Relaxed structures from a DFT study of SiMe3(NHSiMe3) adsorbed on α-quartz SiO2(0001) with 9.7 geminal silanols per nm²

They can include metastable forms and reference structures, such as a clean host or a free molecule. Learned potentials proposed many of the starting structures, and made any amorphous part.

A slab (C6H47NO84Si37), relaxed in r2SCAN+rVV10 with the first 56 atoms held:
175
Lattice="12.8783 0 0 -6.4392 11.153 0 0 0 33" pbc="T T F"
O 4.898 0.035 5
H 0.004 0.703 5.009
O 0.299 1.628 5
H 8.283 2.296 5.009
O 8.578 3.221 5
H 3.683 3.89 5.009
O 3.978 4.815 5
H -0.916 5.483 5.009
O -0.621 6.408 5
H 7.363 7.076 5.009
O 7.658 8.001 5
H 2.764 8.669 5.009
O 3.058 9.595 5
H -1.836 10.263 5.009
H 6.634 0.006 5.192
H 2.035 1.599 5.192
H 10.314 3.192 5.192
H 5.714 4.786 5.192
H 1.115 6.379 5.192
H -3.485 7.972 5.192
H 4.794 9.565 5.192
O 7.541 0.274 5.441
O 2.942 1.867 5.441
O -1.658 3.46 5.441
O 6.621 5.053 5.441
O 2.022 6.647 5.441
O -2.578 8.24 5.441
O 5.701 9.833 5.441
Si 4.106 0.968 6.098
Si -0.493 2.562 6.098
Si 7.786 4.155 6.098
Si 3.187 5.748 6.098
Si -1.413 7.341 6.098
Si 6.866 8.935 6.098
Si 2.267 10.528 6.098
O 9.677 0.513 6.697
O 5.077 2.107 6.697
O 0.478 3.7 6.697
O 8.757 5.293 6.697
O 4.157 6.887 6.697
O -0.442 8.48 6.697
O -5.042 10.073 6.697
O -0.869 1.538 7.291
O 7.41 3.131 7.291
O 2.81 4.724 7.291
O -1.789 6.317 7.291
O 6.49 7.911 7.291
O 1.891 9.504 7.291
O -2.709 11.097 7.291
Si 10.744 0.739 7.89
Si 6.144 2.333 7.89
Si 1.545 3.926 7.89
Si -3.054 5.519 7.89
Si 5.224 7.113 7.89
Si 0.625 8.706 7.89
Si -3.974 10.299 7.89
O 6.614 0.914 8.484
O 2.021 2.51 8.493
O 10.318 4.097 8.466
O 5.687 5.692 8.492
O 1.098 7.296 8.51
O -3.502 8.875 8.477
O 4.776 10.468 8.474
O 10.061 1.569 9.092
O 5.465 3.164 9.098
O 0.863 4.764 9.09
O 9.147 6.347 9.098
O 4.541 7.944 9.094
O -0.064 9.553 9.091
O -4.638 11.137 9.101
Si 1.755 1.478 9.709
Si 10.024 3.07 9.675
Si 5.411 4.657 9.704
Si 0.824 6.25 9.713
Si -3.774 7.845 9.691
Si 4.5 9.441 9.688
Si -0.095 11.046 9.706
O 8.56 3.302 10.307
O 4.917 0.138 10.421
O 0.293 1.676 10.37
O 3.957 4.85 10.377
O -0.634 6.452 10.38
O 7.644 8.048 10.351
O 3.049 9.648 10.364
O 7.499 0.13 10.813
O 2.889 1.726 10.838
O -1.731 3.291 10.815
O 6.547 4.892 10.832
O 1.959 6.465 10.847
O -2.634 8.088 10.811
O 5.642 9.683 10.804
Si 4.184 1.062 11.534
Si -0.426 2.616 11.473
Si 7.867 4.208 11.45
Si 3.249 5.76 11.513
Si -1.342 7.399 11.484
Si 6.942 8.996 11.457
Si 2.351 10.593 11.475
O -4.861 10.088 11.948
O 9.863 0.529 11.983
O 0.63 3.721 11.972
O 8.925 5.312 11.961
O 4.325 6.845 12.029
O -0.262 8.486 11.985
O 5.212 2.165 12.108
O 7.474 3.324 12.738
O 3.706 0.2 12.816
O -0.865 1.792 12.794
O 2.795 4.905 12.808
O -1.81 6.582 12.798
O 6.491 8.172 12.77
O 1.901 9.764 12.787
Si 10.768 0.883 13.28
Si 6.217 2.499 13.342
Si 1.495 4.072 13.3
Si -3.062 5.669 13.267
Si 5.261 7.257 13.284
Si 0.659 8.848 13.27
Si -3.98 10.429 13.267
O 6.918 1.211 14.032
O -2.318 4.421 13.981
O 6.032 6.047 14.026
O 1.4 7.613 13.998
O -3.241 9.171 13.965
O 5.07 10.785 13.99
H 1.689 1.912 14.148
O 2.043 2.822 14.15
H 6.521 0.324 14.154
H 10.159 3.55 14.166
H -0.382 4.87 14.218
O 0.571 5.074 14.216
H 5.697 5.132 14.188
H 7.921 6.368 14.247
H 0.991 6.732 14.152
H -3.655 8.304 14.151
H 4.67 9.906 14.156
H -5.904 11.078 14.221
O 1.488 0.135 14.267
H 8.889 1.568 14.281
O 9.842 1.769 14.296
O 8.881 6.551 14.276
H 3.389 7.974 14.282
O 4.341 8.183 14.277
H -1.221 9.564 14.267
O -0.266 9.752 14.275
O 5.502 3.49 14.405
H 5.012 3.227 15.247
H 3.481 5.609 15.234
H 4.413 0.402 15.324
H 3.265 2.87 16.261
H 2.1 5.446 16.313
C 3.156 5.724 16.27
H 3.106 0.056 16.447
C 4.188 0.188 16.37
H 7.057 1.9 16.527
H 3.234 6.781 16.532
H 6.479 5.104 16.595
H -1.779 10.39 16.627
N 4.152 3.046 16.734
Si 4.169 4.669 17.421
Si 4.78 1.571 17.465
C 6.641 1.674 17.51
C 5.938 5.254 17.53
H 7.059 0.718 17.834
H 5.959 6.323 17.757
H 6.992 2.436 18.209
H 6.487 4.743 18.324
H 2.399 4.304 19.13
C 3.397 4.748 19.122
C 4.149 1.285 19.202
H 3.06 1.358 19.254
H 3.295 5.793 19.431
H 4.428 0.281 19.533
H 4.567 1.992 19.92
H 3.994 4.241 19.88

A slab (C6H47NO84Si37), relaxed in r2SCAN+rVV10 with the first 56 atoms held:
175
Lattice="12.8783 0 0 -6.4392 11.153 0 0 0 33" pbc="T T F"
O 4.898 0.035 5
H 0.004 0.703 5.009
O 0.299 1.628 5
H 8.283 2.296 5.009
O 8.578 3.221 5
H 3.683 3.89 5.009
O 3.978 4.815 5
H -0.916 5.483 5.009
O -0.621 6.408 5
H 7.363 7.076 5.009
O 7.658 8.001 5
H 2.764 8.669 5.009
O 3.058 9.595 5
H -1.836 10.263 5.009
H 6.634 0.006 5.192
H 2.035 1.599 5.192
H 10.314 3.192 5.192
H 5.714 4.786 5.192
H 1.115 6.379 5.192
H -3.485 7.972 5.192
H 4.794 9.565 5.192
O 7.541 0.274 5.441
O 2.942 1.867 5.441
O -1.658 3.46 5.441
O 6.621 5.053 5.441
O 2.022 6.647 5.441
O -2.578 8.24 5.441
O 5.701 9.833 5.441
Si 4.106 0.968 6.098
Si -0.493 2.562 6.098
Si 7.786 4.155 6.098
Si 3.187 5.748 6.098
Si -1.413 7.341 6.098
Si 6.866 8.935 6.098
Si 2.267 10.528 6.098
O 9.677 0.513 6.697
O 5.077 2.107 6.697
O 0.478 3.7 6.697
O 8.757 5.293 6.697
O 4.157 6.887 6.697
O -0.442 8.48 6.697
O -5.042 10.073 6.697
O -0.869 1.538 7.291
O 7.41 3.131 7.291
O 2.81 4.724 7.291
O -1.789 6.317 7.291
O 6.49 7.911 7.291
O 1.891 9.504 7.291
O -2.709 11.097 7.291
Si 10.744 0.739 7.89
Si 6.144 2.333 7.89
Si 1.545 3.926 7.89
Si -3.054 5.519 7.89
Si 5.224 7.113 7.89
Si 0.625 8.706 7.89
Si -3.974 10.299 7.89
O 6.608 0.912 8.493
O 2.018 2.516 8.509
O 10.296 4.096 8.478
O 5.695 5.689 8.474
O 1.095 7.287 8.484
O -3.498 8.883 8.493
O 4.8 10.471 8.466
O 10.067 1.567 9.098
O 5.461 3.165 9.094
O 0.856 4.773 9.091
O 9.159 6.358 9.1
O 4.541 7.943 9.092
O -0.055 9.537 9.098
O -4.657 11.137 9.09
Si 1.744 1.47 9.713
Si 10.024 3.065 9.692
Si 5.419 4.661 9.687
Si 0.824 6.265 9.706
Si -3.765 7.851 9.709
Si 4.505 9.444 9.675
Si -0.108 11.03 9.704
O 3.039 9.677 10.305
O 4.875 0.07 10.376
O 0.285 1.672 10.379
O 8.563 3.268 10.35
O 3.968 4.868 10.363
O -0.604 6.51 10.42
O 7.651 8.051 10.369
O 7.465 0.111 10.834
O 2.877 1.684 10.847
O -1.715 3.306 10.813
O 6.561 4.902 10.805
O 1.978 6.502 10.814
O -2.632 8.098 10.839
O 5.627 9.664 10.816
Si 4.167 0.979 11.512
Si -0.423 2.617 11.484
Si 7.861 4.215 11.456
Si 3.27 5.811 11.475
Si -1.336 7.434 11.533
Si 6.932 8.989 11.474
Si 2.347 10.58 11.45
O 8.937 5.307 11.948
O 9.845 0.531 11.962
O 5.243 2.065 12.028
O 0.659 3.703 11.986
O 4.342 6.901 11.983
O -4.892 10.095 11.974
O -0.306 8.535 12.105
O 1.956 9.693 12.736
O 3.715 0.123 12.807
O -0.889 1.798 12.798
O 7.41 3.39 12.769
O 2.821 4.981 12.786
O -1.812 6.571 12.815
O 6.494 8.162 12.793
Si 10.737 0.886 13.267
Si 6.181 2.474 13.283
Si 1.58 4.064 13.27
Si -3.059 5.646 13.267
Si 5.249 7.253 13.279
Si 0.699 8.867 13.339
Si -4.023 10.443 13.301
O 6.953 1.262 14.021
O 2.323 2.829 13.997
O -2.32 4.388 13.962
O 5.991 6.001 13.987
O 1.401 7.577 14.026
O 5.041 10.791 13.981
H 10.144 3.522 14.15
H -3.829 8.282 14.148
O -3.472 9.191 14.146
H 0.543 0.087 14.224
O 1.496 0.29 14.221
H 6.616 0.348 14.185
H 8.843 1.585 14.248
H 1.914 1.948 14.154
H 5.589 5.123 14.155
H 7.895 6.294 14.22
H 1.003 6.691 14.151
H 4.639 9.92 14.166
O 9.802 1.768 14.277
H 4.31 3.188 14.283
O 5.262 3.397 14.278
H -0.3 4.779 14.267
O 0.655 4.967 14.277
O 8.848 6.504 14.268
H 3.37 7.937 14.28
O 4.323 8.138 14.297
O -0.015 9.854 14.404
H 4.416 0.801 15.234
H -0.5 9.583 15.247
H -1.112 6.748 15.33
H 3.055 0.651 16.338
C 4.111 0.924 16.275
H -2.24 9.228 16.273
C -1.338 6.537 16.377
H 4.198 1.982 16.529
H -2.421 6.419 16.457
H 1.549 8.213 16.521
H 7.443 0.255 16.552
H -0.876 5.582 16.634
N -1.347 9.395 16.738
Si -1.302 11.022 17.415
C 6.914 0.435 17.489
Si -0.729 7.916 17.468
C 1.133 8.002 17.507
H 6.953 1.509 17.689
H 1.542 7.044 17.841
H 1.494 8.767 18.198
H 1.026 11.089 18.288
C -2.04 11.119 19.131
C -1.358 7.637 19.207
H -3.038 10.678 19.164
H -2.446 7.714 19.261
H 4.308 1.013 19.434
H -1.081 6.633 19.541
H -0.937 8.345 19.923
H -1.427 10.615 19.88

A slab (C6H47NO84Si37), relaxed in r2SCAN+rVV10 with the first 56 atoms held:
175
Lattice="12.8783 0 0 -6.4392 11.153 0 0 0 33" pbc="T T F"
O 4.898 0.035 5
H 0.004 0.703 5.009
O 0.299 1.628 5
H 8.283 2.296 5.009
O 8.578 3.221 5
H 3.683 3.89 5.009
O 3.978 4.815 5
H -0.916 5.483 5.009
O -0.621 6.408 5
H 7.363 7.076 5.009
O 7.658 8.001 5
H 2.764 8.669 5.009
O 3.058 9.595 5
H -1.836 10.263 5.009
H 6.634 0.006 5.192
H 2.035 1.599 5.192
H 10.314 3.192 5.192
H 5.714 4.786 5.192
H 1.115 6.379 5.192
H -3.485 7.972 5.192
H 4.794 9.565 5.192
O 7.541 0.274 5.441
O 2.942 1.867 5.441
O -1.658 3.46 5.441
O 6.621 5.053 5.441
O 2.022 6.647 5.441
O -2.578 8.24 5.441
O 5.701 9.833 5.441
Si 4.106 0.968 6.098
Si -0.493 2.562 6.098
Si 7.786 4.155 6.098
Si 3.187 5.748 6.098
Si -1.413 7.341 6.098
Si 6.866 8.935 6.098
Si 2.267 10.528 6.098
O 9.677 0.513 6.697
O 5.077 2.107 6.697
O 0.478 3.7 6.697
O 8.757 5.293 6.697
O 4.157 6.887 6.697
O -0.442 8.48 6.697
O -5.042 10.073 6.697
O -0.869 1.538 7.291
O 7.41 3.131 7.291
O 2.81 4.724 7.291
O -1.789 6.317 7.291
O 6.49 7.911 7.291
O 1.891 9.504 7.291
O -2.709 11.097 7.291
Si 10.744 0.739 7.89
Si 6.144 2.333 7.89
Si 1.545 3.926 7.89
Si -3.054 5.519 7.89
Si 5.224 7.113 7.89
Si 0.625 8.706 7.89
Si -3.974 10.299 7.89
O 6.618 0.914 8.486
O 2.014 2.507 8.488
O 10.301 4.102 8.488
O 5.717 5.691 8.464
O 1.097 7.287 8.492
O -3.497 8.887 8.499
O 4.772 10.47 8.485
O 10.073 1.579 9.098
O 5.453 3.162 9.087
O 0.866 4.759 9.097
O 9.141 6.356 9.09
O 4.547 7.94 9.099
O -0.057 9.539 9.093
O -4.662 11.144 9.092
Si 1.742 1.484 9.709
Si 10.029 3.074 9.705
Si 5.412 4.662 9.67
Si 0.813 6.253 9.701
Si -3.776 7.846 9.704
Si 4.5 9.436 9.697
Si -0.096 11.033 9.696
O 3.944 4.897 10.293
O 4.89 0.084 10.371
O 0.313 1.727 10.42
O 8.569 3.288 10.367
O -0.647 6.453 10.359
O 7.642 8.057 10.362
O 3.04 9.629 10.361
O 7.482 0.11 10.819
O 2.895 1.715 10.819
O -1.716 3.318 10.832
O 6.524 4.878 10.82
O 1.94 6.484 10.841
O -2.644 8.068 10.839
O 5.638 9.677 10.82
Si 3.262 5.794 11.449
Si 4.187 1.024 11.482
Si -0.424 2.654 11.531
Si 7.843 4.224 11.47
Si -1.353 7.36 11.497
Si 6.938 8.991 11.478
Si 2.338 10.569 11.476
O 9.859 0.499 11.974
O 5.259 2.116 11.989
O 8.865 5.364 11.959
O 4.329 6.888 11.966
O -0.278 8.445 12.016
O -4.865 10.079 11.988
O 0.61 3.76 12.088
O 2.874 4.899 12.732
O 3.738 0.191 12.793
O -0.895 1.788 12.812
O 7.421 3.38 12.787
O -1.8 6.502 12.789
O 6.489 8.154 12.786
O 1.885 9.737 12.786
Si 10.752 0.854 13.282
Si 6.181 2.466 13.274
Si 1.613 4.069 13.325
Si -3.085 5.641 13.266
Si 5.238 7.245 13.26
Si 0.647 8.825 13.29
Si -3.947 10.431 13.276
O 6.921 1.207 13.976
O 2.328 2.78 14.003
O -2.488 4.333 13.968
O 5.981 5.997 13.975
O 1.399 7.599 14.029
O -3.208 9.187 13.996
O 5.081 10.761 13.976
H 1.908 1.905 14.144
H 9.956 3.476 14.12
H 6.509 0.337 14.154
H 8.823 1.47 14.237
H 5.572 5.132 14.168
H 1.041 6.693 14.177
H -3.605 8.303 14.154
H 4.673 9.891 14.158
O 1.57 0.179 14.288
O 9.774 1.677 14.303
H 4.305 3.145 14.275
O 5.258 3.341 14.308
H 7.96 6.41 14.284
O 8.915 6.599 14.272
H 3.356 7.95 14.25
O 4.311 8.145 14.266
H -1.23 9.548 14.272
O -0.274 9.737 14.294
H -5.827 11.15 14.273
O 0.844 5.003 14.405
H -0.508 2.566 15.318
H 0.882 4.8 15.388
H 3.452 5.363 15.433
C -0.402 2.196 16.341
H 0.527 1.626 16.408
H 2.917 2.386 16.387
H -2.092 5.033 16.363
H 11.648 1.508 16.527
C 3.591 5.628 16.484
H 3.301 6.677 16.593
H 4.659 5.561 16.704
N 0.897 4.707 17.132
H 0.603 5.673 17.255
C 3.088 2.742 17.404
C -1.999 4.617 17.368
Si -0.437 3.62 17.539
H 10.001 3.99 17.541
H 4.157 2.645 17.611
Si 2.587 4.525 17.603
H 2.56 2.077 18.09
H -2.034 5.437 18.091
C -0.298 2.98 19.292
C 2.841 5.063 19.375
H -1.143 2.323 19.516
H 0.614 2.402 19.459
H 2.516 6.095 19.529
H 3.898 5.01 19.647
H -0.314 3.797 20.017
H 2.286 4.432 20.072

A slab (C6H47NO84Si37), relaxed in r2SCAN+rVV10 with the first 56 atoms held:
175
Lattice="12.8783 0 0 -6.4392 11.153 0 0 0 33" pbc="T T F"
O 4.898 0.035 5
H 0.004 0.703 5.009
O 0.299 1.628 5
H 8.283 2.296 5.009
O 8.578 3.221 5
H 3.683 3.89 5.009
O 3.978 4.815 5
H -0.916 5.483 5.009
O -0.621 6.408 5
H 7.363 7.076 5.009
O 7.658 8.001 5
H 2.764 8.669 5.009
O 3.058 9.595 5
H -1.836 10.263 5.009
H 6.634 0.006 5.192
H 2.035 1.599 5.192
H 10.314 3.192 5.192
H 5.714 4.786 5.192
H 1.115 6.379 5.192
H -3.485 7.972 5.192
H 4.794 9.565 5.192
O 7.541 0.274 5.441
O 2.942 1.867 5.441
O -1.658 3.46 5.441
O 6.621 5.053 5.441
O 2.022 6.647 5.441
O -2.578 8.24 5.441
O 5.701 9.833 5.441
Si 4.106 0.968 6.098
Si -0.493 2.562 6.098
Si 7.786 4.155 6.098
Si 3.187 5.748 6.098
Si -1.413 7.341 6.098
Si 6.866 8.935 6.098
Si 2.267 10.528 6.098
O 9.677 0.513 6.697
O 5.077 2.107 6.697
O 0.478 3.7 6.697
O 8.757 5.293 6.697
O 4.157 6.887 6.697
O -0.442 8.48 6.697
O -5.042 10.073 6.697
O -0.869 1.538 7.291
O 7.41 3.131 7.291
O 2.81 4.724 7.291
O -1.789 6.317 7.291
O 6.49 7.911 7.291
O 1.891 9.504 7.291
O -2.709 11.097 7.291
Si 10.744 0.739 7.89
Si 6.144 2.333 7.89
Si 1.545 3.926 7.89
Si -3.054 5.519 7.89
Si 5.224 7.113 7.89
Si 0.625 8.706 7.89
Si -3.974 10.299 7.89
O 6.608 0.913 8.495
O 2.018 2.515 8.509
O 10.296 4.095 8.477
O 5.695 5.688 8.472
O 1.095 7.286 8.484
O -3.497 8.883 8.493
O 4.798 10.47 8.466
O 10.067 1.567 9.098
O 5.46 3.165 9.093
O 0.857 4.772 9.091
O 9.16 6.359 9.101
O 4.543 7.942 9.093
O -0.055 9.537 9.098
O -4.658 11.137 9.09
Si 1.742 1.47 9.712
Si 10.023 3.065 9.691
Si 5.418 4.661 9.686
Si 0.824 6.265 9.705
Si -3.762 7.852 9.71
Si 4.505 9.443 9.676
Si -0.108 11.03 9.705
O 8.561 3.268 10.347
O 3.041 9.674 10.308
O 4.876 0.07 10.377
O 0.283 1.673 10.378
O 3.967 4.87 10.362
O -0.605 6.507 10.418
O 7.655 8.053 10.374
O 7.465 0.109 10.835
O 2.875 1.684 10.847
O -1.717 3.307 10.813
O 6.56 4.904 10.802
O 1.977 6.503 10.814
O -2.627 8.1 10.838
O 5.63 9.666 10.815
Si 4.167 0.982 11.511
Si -0.424 2.618 11.484
Si 7.86 4.217 11.453
Si 3.27 5.814 11.474
Si -1.333 7.431 11.533
Si 6.934 8.992 11.476
Si 2.347 10.578 11.453
O 8.937 5.308 11.943
O 9.845 0.529 11.963
O 5.24 2.073 12.021
O 0.657 3.704 11.986
O 4.341 6.904 11.983
O -4.891 10.098 11.977
O -0.298 8.526 12.108
O 1.956 9.691 12.74
O 3.716 0.13 12.81
O -0.89 1.8 12.798
O 7.409 3.394 12.767
O 2.82 4.984 12.786
O -1.814 6.569 12.814
O 6.492 8.166 12.794
Si 10.737 0.887 13.268
Si 6.178 2.478 13.277
Si 1.578 4.068 13.269
Si -3.063 5.648 13.264
Si 5.247 7.257 13.279
Si 0.699 8.867 13.345
Si -4.021 10.448 13.303
O 6.947 1.262 14.009
O 2.321 2.834 13.999
O -2.328 4.39 13.964
O 5.989 6.005 13.987
O 5.042 10.794 13.985
H 10.137 3.523 14.149
O 1.399 7.587 14.053
H -3.826 8.286 14.147
O -3.47 9.195 14.147
H 0.547 0.091 14.231
O 1.499 0.294 14.226
H 6.606 0.349 14.173
H 8.84 1.586 14.244
H 1.913 1.953 14.157
H 5.589 5.126 14.154
H 7.888 6.299 14.211
H 1.007 6.696 14.164
H 4.64 9.922 14.17
O 9.799 1.77 14.276
H 4.309 3.194 14.28
O 5.261 3.401 14.274
H -0.302 4.788 14.265
O 0.654 4.973 14.275
O 8.841 6.509 14.258
H 3.37 7.94 14.286
O 4.323 8.142 14.298
O -0.026 9.86 14.398
H -0.509 9.595 15.244
H 4.371 0.855 15.26
H -1.073 6.809 15.301
C 4.111 0.981 16.313
H -2.449 6.46 16.338
C -1.364 6.583 16.328
H -2.265 9.316 16.255
H 7.452 0.266 16.431
H 3.057 0.717 16.421
H 4.218 2.04 16.56
H -0.916 5.625 16.602
H 1.505 8.248 16.716
N -1.372 9.443 16.733
C 6.967 0.458 17.389
Si -1.259 11.07 17.404
Si -0.836 7.943 17.481
H 7.032 1.532 17.581
C 1.018 8.014 17.665
H 1.397 7.045 18.002
H 1.109 11.107 18.165
H 1.331 8.758 18.4
H -2.709 7.714 19.097
C 4.549 0.026 19.161
C -1.62 7.639 19.152
H -2.891 10.754 19.262
H 4.496 1.075 19.467
H -1.377 6.63 19.496
H -1.276 8.338 19.915
H -1.236 10.668 19.869

The free adsorbate (C6H19NSi2), relaxed in r2SCAN+rVV10:
28
C6H19NSi2
Si 0.297 -1.548 -0.171
C 2.119 -1.551 -0.6
H 2.639 -0.711 -0.135
H 2.605 -2.47 -0.261
H 2.268 -1.473 -1.68
C 0.13 -1.699 1.687
H 0.594 -0.859 2.208
H 0.615 -2.61 2.047
H -0.92 -1.735 1.987
C -0.535 -2.994 -1.013
H -0.462 -2.914 -2.1
H -1.594 -3.052 -0.751
H -0.069 -3.939 -0.725
C -1.077 2.646 -1.452
Si -0.476 1.51 -0.095
C -1.599 1.685 1.393
C 1.261 1.977 0.42
N -0.486 -0.104 -0.721
H -0.418 2.61 -2.323
H -1.119 3.682 -1.108
H -2.082 2.372 -1.78
H -2.63 1.428 1.139
H -1.286 1.026 2.206
H -1.594 2.709 1.777
H 1.286 2.998 0.809
H 1.952 1.921 -0.424
H 1.645 1.324 1.207
H -1.064 -0.231 -1.54
